Relaxed structures from a DFT study of these cases:
- tetrakis(dimethylamido)hafnium adsorbed on a full inhibitor layer of methanethiol (bound by MeSH + OH* → CH3S* + H2O; 3.3 per nm²) on amorphous HfO2 with 6.7 OH per nm²
- the reaction O-H* + Hf(NMe2)4 → O-Hf(NMe2)3* + HNMe2 (Hf(NMe2)4 = tetrakis(dimethylamido)hafnium) at a full inhibitor layer of methanethiol (bound by MeSH + OH* → CH3S* + H2O; 3.3 per nm²) on amorphous HfO2 with 6.7 OH per nm²
- the reaction Hf(NMe2)4 → HfC8H24N4(H)* (in which the surface's O-H bond parts, with what it took from the surface in brackets; Hf(NMe2)4 = tetrakis(dimethylamido)hafnium) at a full inhibitor layer of methanethiol (bound by MeSH + OH* → CH3S* + H2O; 3.3 per nm²) on amorphous HfO2 with 6.7 OH per nm²
- the reaction [CH3S]* + Hf(NMe2)4 → NMe2* + [CH3S]Hf(NMe2)3 (Hf(NMe2)4 = tetrakis(dimethylamido)hafnium) at a full inhibitor layer of methanethiol (bound by MeSH + OH* → CH3S* + H2O; 3.3 per nm²) on amorphous HfO2 with 6.7 OH per nm²
- tetrakis(dimethylamido)hafnium adsorbed on a full inhibitor layer of methanethiol (bound by MeSH + OH* → CH3S* + H2O; 3.3 per nm²), less one molecule per cell, on amorphous HfO2 with 6.7 OH per nm²
- the reaction O-H* + Hf(NMe2)4 → O-Hf(NMe2)3* + HNMe2 (Hf(NMe2)4 = tetrakis(dimethylamido)hafnium) at a full inhibitor layer of methanethiol (bound by MeSH + OH* → CH3S* + H2O; 3.3 per nm²), less one molecule per cell, on amorphous HfO2 with 6.7 OH per nm²
- the reaction [CH3S]* + Hf(NMe2)4 → NMe2* + [CH3S]Hf(NMe2)3 (Hf(NMe2)4 = tetrakis(dimethylamido)hafnium) at a full inhibitor layer of methanethiol (bound by MeSH + OH* → CH3S* + H2O; 3.3 per nm²), less one molecule per cell, on amorphous HfO2 with 6.7 OH per nm²
- the reaction Hf(NMe2)4 → HfC8H24N4(H)* (in which the surface's O-H bond parts, with what it took from the surface in brackets; Hf(NMe2)4 = tetrakis(dimethylamido)hafnium) at a full inhibitor layer of methanethiol (bound by MeSH + OH* → CH3S* + H2O; 3.3 per nm²), less one molecule per cell, on amorphous HfO2 with 6.7 OH per nm²

They can include metastable forms and reference structures, such as a clean host or a free molecule. Learned potentials proposed many of the starting structures, and made any amorphous part.

A slab (C3H20Hf28O60S3), relaxed in r2SCAN+rVV10 with the first 49 atoms held:
114
Lattice="11.0452 0 0 -0.3012 10.8186 0 0 0 27.5" pbc="T T F"
H 3.936 6.808 6
O 4.147 7.473 6.655
H 0.503 1.544 7.021
H 2.618 3.776 7.005
O 1.034 0.885 7.479
O 1.971 3.436 7.627
H 6.892 8.544 7.691
O 1.544 9.102 7.869
O 9.528 8.735 8.066
Hf 3.057 7.979 8.209
H 4.377 10.627 8.22
O 2.018 6.307 8.3
O 4.565 9.685 8.312
O 6.901 8.257 8.61
Hf -0.088 9.996 8.559
O 10.165 4.413 8.75
Hf 2.333 1.742 8.914
O 4.261 1.958 8.916
Hf 1.026 4.792 8.981
H 6.879 6.044 8.958
O 9.872 0.572 9.287
O 6.962 5.309 9.578
O 7.571 2.533 9.751
Hf 8.725 8.243 9.782
O 1.72 0.124 9.932
Hf 5.617 9.168 10.042
O 1.548 3.061 10.13
Hf 8.717 4.309 10.109
O 3.958 7.954 10.117
Hf 5.618 2.347 10.356
O 9.403 6.454 10.389
O 10.53 9.066 10.431
O 5.564 0.263 10.567
Hf 8.797 1.012 10.78
O 7.66 9.826 10.836
O 0.983 5.385 10.872
O 5.046 4.194 10.951
O 6.887 7.56 10.973
O 9.74 2.813 11.215
Hf 6.206 5.764 11.69
O 1.466 8.172 11.661
Hf 0.733 10.249 11.7
Hf -0.152 6.857 11.828
Hf 0.517 3.438 11.92
O 7.726 4.499 11.956
O 4.279 2.079 12.061
O 6.846 1.814 12.203
Hf 3.387 7.977 12.179
O 5.192 9.052 12.168
O 9.972 0.189 12.258
O 1.007 1.501 12.361
O 4.186 6.154 12.366
O 10.283 5.033 12.614
O 2.802 10.187 12.587
Hf 5.131 0.317 12.681
Hf 7.385 8.717 12.733
Hf 4.026 3.961 12.806
O 9.402 8.122 12.798
O 2.042 4.132 13.183
O 6.859 6.857 13.381
O 6.662 10.449 13.534
Hf 7.387 3.183 13.597
O 5.778 4.396 13.623
O 0.425 9.894 13.713
O 0.384 6.852 13.918
Hf 10.78 1.072 13.995
O 8.842 1.791 14.275
O -0.023 3.144 14.268
O 3.029 8.07 14.258
O 3.792 2.77 14.531
O 4.421 0.162 14.641
Hf 10.276 5.126 14.598
Hf 10.13 8.604 14.749
Hf 2.224 10.093 14.741
O 8.283 4.727 14.821
O 7.894 8.708 14.913
O 6.47 1.928 15.049
Hf 7.882 0.247 15.149
O 1.576 1.164 15.066
Hf 1.938 3.326 15.146
H 4.831 7.592 15.05
Hf 7.474 6.652 15.262
O 9.577 10.533 15.347
O 3.301 5.217 15.406
Hf 1.886 6.828 15.417
O 9.49 6.829 15.624
O 5.434 7.189 15.699
O 0.91 8.593 15.841
O 0.823 5.032 15.857
Hf 4.634 1.715 15.998
H 6.314 3.605 16.614
O 5.367 3.618 16.796
Hf 4.606 5.606 16.823
O 2.88 2.688 16.941
O 6.773 5.893 17.117
O 3.073 7.106 17.134
S 3.111 10.408 17.211
S 6.747 0.468 17.408
H 3.195 8.026 17.436
H 5.942 8.92 17.601
H 1.383 0.789 17.683
H 3.028 3.258 17.724
H 7.277 5.329 17.71
H 0.984 9.896 18.177
C 1.609 10.787 18.164
C 6.298 9.693 18.28
H 7.272 9.422 18.685
S 3.968 4.853 19.124
H 5.585 9.816 19.092
H 2.192 0.25 19.177
H 1.91 6.133 19.3
C 2.808 6.023 19.903
H 3.276 6.997 20.027
H 2.547 5.629 20.883

A slab (C11H44Hf29N4O60S3), relaxed in r2SCAN+rVV10 with the first 49 atoms held:
151
Lattice="11.0452 0 0 -0.3012 10.8186 0 0 0 32.5" pbc="T T F"
H 3.936 6.808 6
O 4.147 7.473 6.655
H 0.503 1.544 7.021
H 2.618 3.776 7.005
O 1.034 0.885 7.479
O 1.971 3.436 7.627
H 6.892 8.544 7.691
O 1.544 9.102 7.869
O 9.528 8.735 8.066
Hf 3.057 7.979 8.209
H 4.377 10.627 8.22
O 2.018 6.307 8.3
O 4.565 9.685 8.312
O 6.901 8.257 8.61
Hf -0.088 9.996 8.559
O 10.165 4.413 8.75
Hf 2.333 1.742 8.914
O 4.261 1.958 8.916
Hf 1.026 4.792 8.981
H 6.879 6.044 8.958
O 9.872 0.572 9.287
O 6.962 5.309 9.578
O 7.571 2.533 9.751
Hf 8.725 8.243 9.782
O 1.72 0.124 9.932
Hf 5.617 9.168 10.042
O 1.548 3.061 10.13
Hf 8.717 4.309 10.109
O 3.958 7.954 10.117
Hf 5.618 2.347 10.356
O 9.403 6.454 10.389
O 10.53 9.066 10.431
O 5.564 0.263 10.567
Hf 8.797 1.012 10.78
O 7.66 9.826 10.836
O 0.983 5.385 10.872
O 5.046 4.194 10.951
O 6.887 7.56 10.973
O 9.74 2.813 11.216
Hf 6.206 5.764 11.69
O 1.466 8.172 11.661
Hf 0.733 10.249 11.7
Hf -0.152 6.857 11.828
Hf 0.517 3.438 11.92
O 7.726 4.499 11.956
O 4.279 2.079 12.061
O 6.846 1.814 12.203
Hf 3.387 7.977 12.179
O 5.192 9.052 12.168
O 9.964 0.179 12.258
O 0.999 1.495 12.343
O 4.168 6.147 12.351
O 10.296 5.034 12.603
O 2.801 10.193 12.594
Hf 5.121 0.315 12.684
Hf 7.374 8.725 12.745
Hf 4.033 3.968 12.796
O 9.385 8.1 12.804
O 2.055 4.139 13.186
O 6.794 6.876 13.406
O 6.642 10.462 13.544
Hf 7.378 3.183 13.601
O 5.783 4.416 13.6
O 0.413 9.869 13.704
O 0.385 6.856 13.932
Hf 10.775 1.059 13.98
O -0.023 3.136 14.249
O 8.834 1.777 14.266
O 3.021 8.078 14.253
O 3.833 2.841 14.588
Hf 10.294 5.134 14.585
O 4.413 0.185 14.66
O 8.324 4.711 14.737
Hf 2.215 10.089 14.733
Hf 10.124 8.584 14.755
O 7.884 8.721 14.908
O 1.58 1.14 14.995
Hf 7.901 0.245 15.146
O 6.447 1.99 15.084
Hf 1.923 3.314 15.14
Hf 7.442 6.593 15.246
Hf 1.939 6.823 15.423
O 9.583 10.529 15.353
O 3.346 5.245 15.557
O 9.45 6.81 15.627
H 5.046 7.943 15.653
O 0.91 8.588 15.848
O 0.837 5.018 15.851
Hf 4.632 1.745 16.028
O 5.59 7.286 16.107
H 6.908 4.379 16.701
O 6.664 5.311 16.714
O 2.676 2.484 16.887
Hf 4.578 5.631 17.078
O 3.071 7.203 17.153
S 3.194 10.362 17.211
O 5.048 3.483 17.341
S 6.85 0.622 17.407
H 3.207 8.149 17.366
H 2.753 3.078 17.659
H 6.11 9.124 17.887
H 1.573 0.742 17.991
H 1.058 9.792 18.118
H 5.294 3.303 18.271
C 1.745 10.623 18.276
H 0.565 5.441 18.423
C 6.579 9.942 18.426
H 7.077 7.343 18.523
H 7.612 9.691 18.664
S 2.788 4.718 18.922
H 1.548 6.789 19.02
H 4.432 8.296 19.022
H 7.332 5.711 19.099
C 1.306 5.738 19.164
N 5.31 6.325 19.188
H 7.326 2.376 19.343
C 6.75 6.616 19.274
H 2.061 10.662 19.318
H 6.032 10.125 19.35
H 5.073 1.217 19.517
C 4.557 7.471 19.731
H 3.539 7.168 20.015
H 7.525 3.937 20.148
C 7.033 2.965 20.22
H 0.92 5.568 20.168
N 5.586 3.12 20.3
H 7.008 7.014 20.264
C 4.914 1.83 20.415
H 3.84 1.971 20.539
H 5.055 7.877 20.617
H 1.642 3.437 20.78
Hf 4.62 4.835 20.828
H 7.426 2.455 21.112
H 5.287 1.265 21.28
C 1.814 3.577 21.846
N 3.107 4.181 22.108
H 7.461 4.746 22.178
H 1.744 2.59 22.328
H 0.986 4.179 22.257
N 5.665 5.84 22.273
H 7.668 6.446 22.621
C 7.01 5.57 22.733
H 4.028 7.079 22.746
H 5.611 7.865 22.905
C 5.069 6.916 23.038
C 3.28 4.22 23.556
H 4.272 4.569 23.83
H 7.02 5.295 23.799
H 3.146 3.216 23.987
H 2.534 4.871 24.04
H 5.073 6.693 24.116

A slab (C4H23Hf28NO60S2), relaxed in r2SCAN+rVV10 with the first 49 atoms held:
118
Lattice="11.0452 0 0 -0.3012 10.8186 0 0 0 32.5" pbc="T T F"
H 3.936 6.808 6
O 4.147 7.473 6.655
H 0.503 1.544 7.021
H 2.618 3.776 7.005
O 1.034 0.885 7.479
O 1.971 3.436 7.627
H 6.892 8.544 7.691
O 1.544 9.102 7.869
O 9.528 8.735 8.066
Hf 3.057 7.979 8.209
H 4.377 10.627 8.22
O 2.018 6.307 8.3
O 4.565 9.685 8.312
O 6.901 8.257 8.61
Hf -0.088 9.996 8.559
O 10.165 4.413 8.75
Hf 2.333 1.742 8.914
O 4.261 1.958 8.916
Hf 1.026 4.792 8.981
H 6.879 6.044 8.958
O 9.872 0.572 9.287
O 6.962 5.309 9.578
O 7.571 2.533 9.751
Hf 8.725 8.243 9.782
O 1.72 0.124 9.932
Hf 5.617 9.168 10.042
O 1.548 3.061 10.13
Hf 8.717 4.309 10.109
O 3.958 7.954 10.117
Hf 5.618 2.347 10.356
O 9.403 6.454 10.389
O 10.53 9.066 10.431
O 5.564 0.263 10.567
Hf 8.797 1.012 10.78
O 7.66 9.826 10.836
O 0.983 5.385 10.872
O 5.046 4.194 10.951
O 6.887 7.56 10.973
O 9.74 2.813 11.216
Hf 6.206 5.764 11.69
O 1.466 8.172 11.661
Hf 0.733 10.249 11.7
Hf -0.152 6.857 11.828
Hf 0.517 3.438 11.92
O 7.726 4.499 11.956
O 4.279 2.079 12.061
O 6.846 1.814 12.203
Hf 3.387 7.977 12.179
O 5.192 9.052 12.168
O 9.963 0.189 12.264
O 1.003 1.498 12.356
O 4.176 6.147 12.358
O 10.286 5.031 12.601
O 2.798 10.185 12.585
Hf 5.133 0.315 12.679
Hf 7.382 8.724 12.732
Hf 4.028 3.963 12.8
O 9.392 8.113 12.798
O 2.049 4.142 13.19
O 6.82 6.87 13.392
O 6.661 10.455 13.532
Hf 7.374 3.179 13.609
O 5.773 4.403 13.626
O 0.417 9.886 13.708
O 0.383 6.852 13.914
Hf 10.776 1.069 13.993
O 8.832 1.785 14.289
O -0.025 3.141 14.253
O 3.029 8.066 14.256
O 4.419 0.132 14.642
O 3.807 2.795 14.562
Hf 10.276 5.131 14.583
Hf 10.13 8.6 14.749
Hf 2.214 10.072 14.737
O 8.297 4.721 14.78
O 7.89 8.724 14.908
O 1.583 1.156 15.042
O 6.437 1.913 15.038
Hf 7.882 0.241 15.155
Hf 1.923 3.328 15.15
Hf 7.467 6.648 15.246
Hf 1.908 6.808 15.411
H 4.94 7.82 15.374
O 9.579 10.533 15.354
O 3.299 5.187 15.519
O 9.476 6.827 15.612
O 0.91 8.581 15.833
O 0.808 5.026 15.851
O 5.534 7.284 15.922
Hf 4.618 1.69 15.984
H 7.219 4.692 16.945
Hf 4.639 5.621 16.931
O 6.811 5.564 16.937
O 2.724 2.607 16.957
O 5.171 3.501 17.074
O 3.055 7.118 17.115
S 3.116 10.385 17.211
S 6.756 0.529 17.429
H 3.176 8.018 17.467
H 1.361 0.715 17.698
H 3.016 3.207 17.651
H 5.755 3.308 17.816
H 5.98 8.993 17.771
H 1.003 9.812 18.168
C 1.605 10.72 18.168
C 6.329 9.81 18.4
H 7.306 9.576 18.818
N 4.344 5.537 18.972
H 2.179 0.174 19.186
H 2.393 6.288 19.18
H 5.614 9.971 19.204
H 6.302 4.789 19.272
C 5.353 4.901 19.802
C 3.184 5.849 19.784
H 5.034 3.908 20.16
H 2.783 4.947 20.271
H 3.437 6.555 20.588
H 5.567 5.506 20.693
